Relaxed structures from a DFT study of the reaction SiH2Cl* + H* → SiH2* + HCl(g) (elimination from an adsorbed fragment; the group's Cl leaves with the other site's H) at neighbouring atoms of two dimers in one row (Ge-SiH2Cl and Ge-H) on otherwise H-covered Ge(001)-2×1

They can include metastable forms and reference structures, such as a clean host or a free molecule. Learned potentials proposed many of the starting structures, and made any amorphous part.

A slab (ClGe112H49Si), relaxed in r2SCAN+rVV10 with the first 64 atoms held:
163
Lattice="16.001 0 0 0 16.001 0 0 0 25" pbc="T T F"
H 2 0.829 6
H 6 0.829 6
H 10.001 0.829 6
H 14.001 0.829 6
H 2 3.171 6
H 6 3.171 6
H 10.001 3.171 6
H 14.001 3.171 6
H 2 4.829 6
H 6 4.829 6
H 10.001 4.829 6
H 14.001 4.829 6
H 2 7.171 6
H 6 7.171 6
H 10.001 7.171 6
H 14.001 7.171 6
H 2 8.83 6
H 6 8.83 6
H 10.001 8.83 6
H 14.001 8.83 6
H 2 11.172 6
H 6 11.172 6
H 10.001 11.172 6
H 14.001 11.172 6
H 2 12.83 6
H 6 12.83 6
H 10.001 12.83 6
H 14.001 12.83 6
H 2 15.172 6
H 6 15.172 6
H 10.001 15.172 6
H 14.001 15.172 6
Ge 2 2 7
Ge 6 2 7
Ge 10.001 2 7
Ge 14.001 2 7
Ge 2 6 7
Ge 6 6 7
Ge 10.001 6 7
Ge 14.001 6 7
Ge 2 10.001 7
Ge 6 10.001 7
Ge 10.001 10.001 7
Ge 14.001 10.001 7
Ge 2 14.001 7
Ge 6 14.001 7
Ge 10.001 14.001 7
Ge 14.001 14.001 7
Ge 0 2 8.414
Ge 4 2 8.414
Ge 8.001 2 8.414
Ge 12.001 2 8.414
Ge 0 6 8.414
Ge 4 6 8.414
Ge 8.001 6 8.414
Ge 12.001 6 8.414
Ge 0 10.001 8.414
Ge 4 10.001 8.414
Ge 8.001 10.001 8.414
Ge 12.001 10.001 8.414
Ge 0 14.001 8.414
Ge 4 14.001 8.414
Ge 8.001 14.001 8.414
Ge 12.001 14.001 8.414
Ge 4.031 0 9.823
Ge 7.969 0 9.823
Ge 12.031 0 9.823
Ge 15.969 0 9.823
Ge 4.031 4 9.822
Ge 7.969 4 9.822
Ge 12.034 4 9.822
Ge 15.969 4.001 9.823
Ge 4.03 8 9.821
Ge 7.969 8.001 9.822
Ge 12.033 8 9.821
Ge 15.97 8.001 9.823
Ge 4.031 12.001 9.822
Ge 7.969 12.001 9.822
Ge 12.034 12.001 9.822
Ge 15.969 12 9.823
Ge 2 0 11.15
Ge 2 4 11.15
Ge 10.002 3.997 11.146
Ge 10.002 8.001 11.146
Ge 10.002 12.004 11.146
Ge 10 0 11.151
Ge 2 8 11.15
Ge 2 12 11.15
Ge 6 0 11.32
Ge 14 0 11.322
Ge 6 3.999 11.319
Ge 14 4.001 11.323
Ge 5.999 8.001 11.318
Ge 14.001 8 11.321
Ge 6 12.002 11.319
Ge 14 12 11.323
Ge 1.999 2 12.513
Ge 10 2.001 12.514
Ge 2 6 12.513
Ge 10.005 5.999 12.505
Ge 2 10 12.514
Ge 10.006 10.003 12.505
Ge 1.999 14.001 12.513
Ge 9.999 14.001 12.514
Ge 6 2 12.783
Ge 13.999 2 12.785
Ge 5.998 6 12.778
Ge 13.999 6.002 12.786
Ge 5.998 10.001 12.778
Ge 14 9.999 12.786
Ge 6 14.001 12.783
Ge 13.999 14 12.785
Ge 0.118 2 14.073
Ge 3.882 1.999 14.072
Ge 8.117 2.002 14.074
Ge 11.881 2.001 14.075
Ge 0.119 6 14.074
Ge 3.883 5.999 14.073
Ge 8.121 6.002 14.056
Ge 11.877 6 14.075
Ge 0.119 10 14.074
Ge 3.884 10.001 14.073
Ge 8.121 9.999 14.056
Ge 11.878 10.001 14.074
Ge 0.118 14.001 14.073
Ge 3.882 14.001 14.072
Ge 8.117 13.999 14.074
Ge 11.881 14 14.075
Ge 0.752 0 15.334
Ge 3.248 0 15.334
Ge 8.751 0 15.334
Ge 11.246 0 15.335
Ge 0.753 4 15.335
Ge 3.249 3.999 15.334
Ge 8.749 4.006 15.332
Ge 11.244 4.001 15.336
Ge 0.755 8 15.335
Ge 3.251 8 15.334
Ge 8.739 8.001 15.338
Ge 11.241 8.001 15.339
Ge 0.753 12.001 15.335
Ge 3.249 12.001 15.335
Ge 8.749 11.995 15.331
Ge 11.244 12 15.337
H 0.216 -0.001 16.776
H 3.784 0 16.775
H 8.214 0 16.776
H 11.781 0 16.777
H 0.218 3.999 16.777
H 3.786 4.001 16.776
H 8.211 4.012 16.773
H 11.778 4.004 16.778
H 0.221 8 16.778
H 3.789 8 16.776
H 11.774 8.001 16.78
H 0.218 12 16.777
H 3.786 12.001 16.776
H 8.211 11.987 16.773
H 11.778 11.998 16.779
Si 7.747 8.005 17.5
H 6.914 6.794 17.695
H 6.9 9.21 17.68
Cl 9.183 8.024 18.98

A slab (Ge112H48Si), relaxed in r2SCAN+rVV10 with the first 64 atoms held:
161
Lattice="16.001 0 0 0 16.001 0 0 0 25" pbc="T T F"
H 2 0.829 6
H 6 0.829 6
H 10.001 0.829 6
H 14.001 0.829 6
H 2 3.171 6
H 6 3.171 6
H 10.001 3.171 6
H 14.001 3.171 6
H 2 4.829 6
H 6 4.829 6
H 10.001 4.829 6
H 14.001 4.829 6
H 2 7.171 6
H 6 7.171 6
H 10.001 7.171 6
H 14.001 7.171 6
H 2 8.83 6
H 6 8.83 6
H 10.001 8.83 6
H 14.001 8.83 6
H 2 11.172 6
H 6 11.172 6
H 10.001 11.172 6
H 14.001 11.172 6
H 2 12.83 6
H 6 12.83 6
H 10.001 12.83 6
H 14.001 12.83 6
H 2 15.172 6
H 6 15.172 6
H 10.001 15.172 6
H 14.001 15.172 6
Ge 2 2 7
Ge 6 2 7
Ge 10.001 2 7
Ge 14.001 2 7
Ge 2 6 7
Ge 6 6 7
Ge 10.001 6 7
Ge 14.001 6 7
Ge 2 10.001 7
Ge 6 10.001 7
Ge 10.001 10.001 7
Ge 14.001 10.001 7
Ge 2 14.001 7
Ge 6 14.001 7
Ge 10.001 14.001 7
Ge 14.001 14.001 7
Ge 0 2 8.414
Ge 4 2 8.414
Ge 8.001 2 8.414
Ge 12.001 2 8.414
Ge 0 6 8.414
Ge 4 6 8.414
Ge 8.001 6 8.414
Ge 12.001 6 8.414
Ge 0 10.001 8.414
Ge 4 10.001 8.414
Ge 8.001 10.001 8.414
Ge 12.001 10.001 8.414
Ge 0 14.001 8.414
Ge 4 14.001 8.414
Ge 8.001 14.001 8.414
Ge 12.001 14.001 8.414
Ge 7.974 -0.001 9.824
Ge 15.974 -0.001 9.821
Ge 4.013 3.997 9.814
Ge 7.961 4.004 9.825
Ge 12.005 4.013 9.841
Ge 15.959 4 9.82
Ge 4.03 7.999 9.824
Ge 7.966 8 9.825
Ge 12.026 7.993 9.832
Ge 15.968 8 9.821
Ge 4.042 12.001 9.821
Ge 7.975 12 9.824
Ge 12.053 12.006 9.807
Ge 15.983 12.003 9.817
Ge 4.038 15.997 9.823
Ge 12.038 15.997 9.819
Ge 1.988 3.994 11.149
Ge 1.998 8.002 11.149
Ge 2.012 12.001 11.145
Ge 10.028 12.037 11.119
Ge 2.005 15.995 11.147
Ge 10.01 15.985 11.143
Ge 9.965 4.036 11.199
Ge 9.986 8.033 11.17
Ge 5.98 3.971 11.3
Ge 13.989 3.994 11.319
Ge 6.002 8.001 11.325
Ge 14 8.006 11.322
Ge 6.004 12 11.325
Ge 14.018 12.016 11.304
Ge 6.006 15.971 11.324
Ge 14.007 15.993 11.315
Ge 2.001 1.993 12.511
Ge 10.013 1.987 12.491
Ge 1.98 5.997 12.506
Ge 2.014 10.002 12.511
Ge 10.052 10.057 12.487
Ge 2.011 13.998 12.513
Ge 10.001 13.997 12.531
Ge 9.978 6.065 12.598
Ge 5.94 5.969 12.748
Ge 5.993 1.976 12.768
Ge 14.006 1.99 12.774
Ge 13.998 5.996 12.776
Ge 6.015 9.997 12.791
Ge 14.021 10.023 12.758
Ge 6.05 13.983 12.813
Ge 13.996 14 12.785
Ge 8.124 1.889 14.022
Ge 8.165 10.25 14.014
Ge 0.119 1.99 14.069
Ge 3.883 1.989 14.072
Ge 11.891 1.973 14.058
Ge 7.996 5.87 14.14
Ge 0.105 5.994 14.074
Ge 3.852 5.995 14.074
Ge 11.894 5.996 14.106
Ge 0.123 10.013 14.057
Ge 3.892 10.002 14.08
Ge 11.928 10.108 14.059
Ge 8.158 13.836 14.132
Ge 0.121 13.997 14.063
Ge 3.903 13.994 14.063
Ge 11.885 13.971 14.083
Ge 8.777 3.838 15.31
Ge 0.744 3.991 15.332
Ge 3.24 3.989 15.332
Ge 11.268 3.966 15.33
Ge 0.727 8.007 15.318
Ge 3.218 8.004 15.327
Ge 11.418 8.074 15.318
Ge 8.959 8.36 15.307
Ge 0.758 12.003 15.331
Ge 3.253 12.005 15.335
Ge 8.749 15.91 15.307
Ge 0.757 15.991 15.33
Ge 3.252 15.988 15.33
Ge 11.246 15.98 15.321
Ge 11.163 12.025 15.393
Ge 8.616 11.992 15.803
H 6.044 7.41 16.249
Si 7.461 6.976 16.3
H 11.938 12.004 16.73
H 3.786 -0.002 16.773
H 8.228 0.005 16.753
H 11.786 0.011 16.762
H 8.243 3.81 16.751
H 0.209 3.992 16.775
H 3.778 4.003 16.774
H 11.769 3.964 16.785
H 0.195 8.009 16.761
H 3.724 7.988 16.781
H 11.871 8.066 16.788
H 0.217 11.995 16.77
H 3.788 12.001 16.777
H 0.22 15.994 16.771
H 7.744 6.081 17.444

A slab (Ge112H48Si), relaxed in r2SCAN+rVV10 with the first 64 atoms held:
161
Lattice="16.001 0 0 0 16.001 0 0 0 25" pbc="T T F"
H 2 0.829 6
H 6 0.829 6
H 10.001 0.829 6
H 14.001 0.829 6
H 2 3.171 6
H 6 3.171 6
H 10.001 3.171 6
H 14.001 3.171 6
H 2 4.829 6
H 6 4.829 6
H 10.001 4.829 6
H 14.001 4.829 6
H 2 7.171 6
H 6 7.171 6
H 10.001 7.171 6
H 14.001 7.171 6
H 2 8.83 6
H 6 8.83 6
H 10.001 8.83 6
H 14.001 8.83 6
H 2 11.172 6
H 6 11.172 6
H 10.001 11.172 6
H 14.001 11.172 6
H 2 12.83 6
H 6 12.83 6
H 10.001 12.83 6
H 14.001 12.83 6
H 2 15.172 6
H 6 15.172 6
H 10.001 15.172 6
H 14.001 15.172 6
Ge 2 2 7
Ge 6 2 7
Ge 10.001 2 7
Ge 14.001 2 7
Ge 2 6 7
Ge 6 6 7
Ge 10.001 6 7
Ge 14.001 6 7
Ge 2 10.001 7
Ge 6 10.001 7
Ge 10.001 10.001 7
Ge 14.001 10.001 7
Ge 2 14.001 7
Ge 6 14.001 7
Ge 10.001 14.001 7
Ge 14.001 14.001 7
Ge 0 2 8.414
Ge 4 2 8.414
Ge 8.001 2 8.414
Ge 12.001 2 8.414
Ge 0 6 8.414
Ge 4 6 8.414
Ge 8.001 6 8.414
Ge 12.001 6 8.414
Ge 0 10.001 8.414
Ge 4 10.001 8.414
Ge 8.001 10.001 8.414
Ge 12.001 10.001 8.414
Ge 0 14.001 8.414
Ge 4 14.001 8.414
Ge 8.001 14.001 8.414
Ge 12.001 14.001 8.414
Ge 15.96 -0.001 9.827
Ge 4.033 4.004 9.831
Ge 7.967 4.003 9.831
Ge 12.01 4.008 9.842
Ge 15.96 4.002 9.826
Ge 4.026 7.993 9.812
Ge 7.97 7.996 9.815
Ge 12.057 7.985 9.804
Ge 15.978 7.998 9.819
Ge 4.027 12.008 9.812
Ge 7.971 12.005 9.815
Ge 12.057 12.016 9.803
Ge 15.978 12.004 9.819
Ge 4.033 15.997 9.831
Ge 7.967 15.998 9.831
Ge 12.01 15.993 9.842
Ge 1.994 0.001 11.15
Ge 1.994 4 11.15
Ge 2.005 8 11.149
Ge 10.025 7.958 11.103
Ge 2.005 12.001 11.149
Ge 10.025 12.043 11.103
Ge 9.975 4.022 11.196
Ge 9.976 15.98 11.196
Ge 6.006 4.008 11.341
Ge 13.988 4.004 11.331
Ge 5.99 7.983 11.298
Ge 14.014 7.992 11.314
Ge 5.991 12.018 11.298
Ge 14.014 12.009 11.313
Ge 6.006 15.993 11.341
Ge 13.988 15.998 11.331
Ge 10.124 10.001 12.348
Ge 1.992 2 12.515
Ge 9.985 2 12.534
Ge 1.99 6 12.513
Ge 2.026 10.001 12.512
Ge 1.991 14.001 12.512
Ge 9.958 6.039 12.583
Ge 9.958 13.962 12.583
Ge 5.989 10 12.701
Ge 5.997 2 12.796
Ge 13.988 2 12.792
Ge 6.004 6.017 12.815
Ge 13.985 6.007 12.798
Ge 14.039 10.001 12.754
Ge 6.004 13.984 12.815
Ge 13.985 13.994 12.798
Ge 8.196 10.001 13.747
Ge 11.918 10 14.004
Ge 0.11 2 14.075
Ge 3.874 2 14.076
Ge 8.108 2.001 14.098
Ge 11.87 2 14.091
Ge 0.111 6.004 14.077
Ge 3.872 6 14.071
Ge 11.866 6.02 14.107
Ge 0.139 10.001 14.061
Ge 3.913 10.001 14.072
Ge 0.112 13.997 14.077
Ge 3.872 14.001 14.071
Ge 11.866 13.981 14.108
Ge 8.082 6.084 14.209
Ge 8.082 13.918 14.208
Ge 0.746 -0.001 15.335
Ge 3.24 -0.002 15.335
Ge 0.745 4.001 15.336
Ge 3.24 4.001 15.335
Ge 0.761 8.005 15.331
Ge 3.257 8.003 15.331
Ge 11.24 8.062 15.316
Ge 11.239 11.939 15.317
Ge 0.761 11.996 15.331
Ge 3.257 11.998 15.332
Ge 8.74 4.01 15.377
Ge 11.239 4.006 15.355
Ge 8.744 8.238 15.359
Ge 8.744 11.763 15.359
Ge 8.74 15.991 15.377
Ge 11.239 15.995 15.355
H 8.233 0.045 16.829
H 11.781 0.003 16.795
H 0.211 4.001 16.778
H 3.777 4.004 16.777
H 8.234 3.954 16.83
H 11.78 3.999 16.795
H 0.224 8.017 16.773
H 3.793 8.001 16.774
H 11.799 8.121 16.75
H 11.798 11.881 16.75
H 0.224 11.983 16.773
H 3.793 12.001 16.774
H 0.21 15.999 16.778
H 3.778 15.998 16.777
H 6.515 10.001 16.868
Si 8.007 10.001 16.9
H 8.441 10.001 18.327
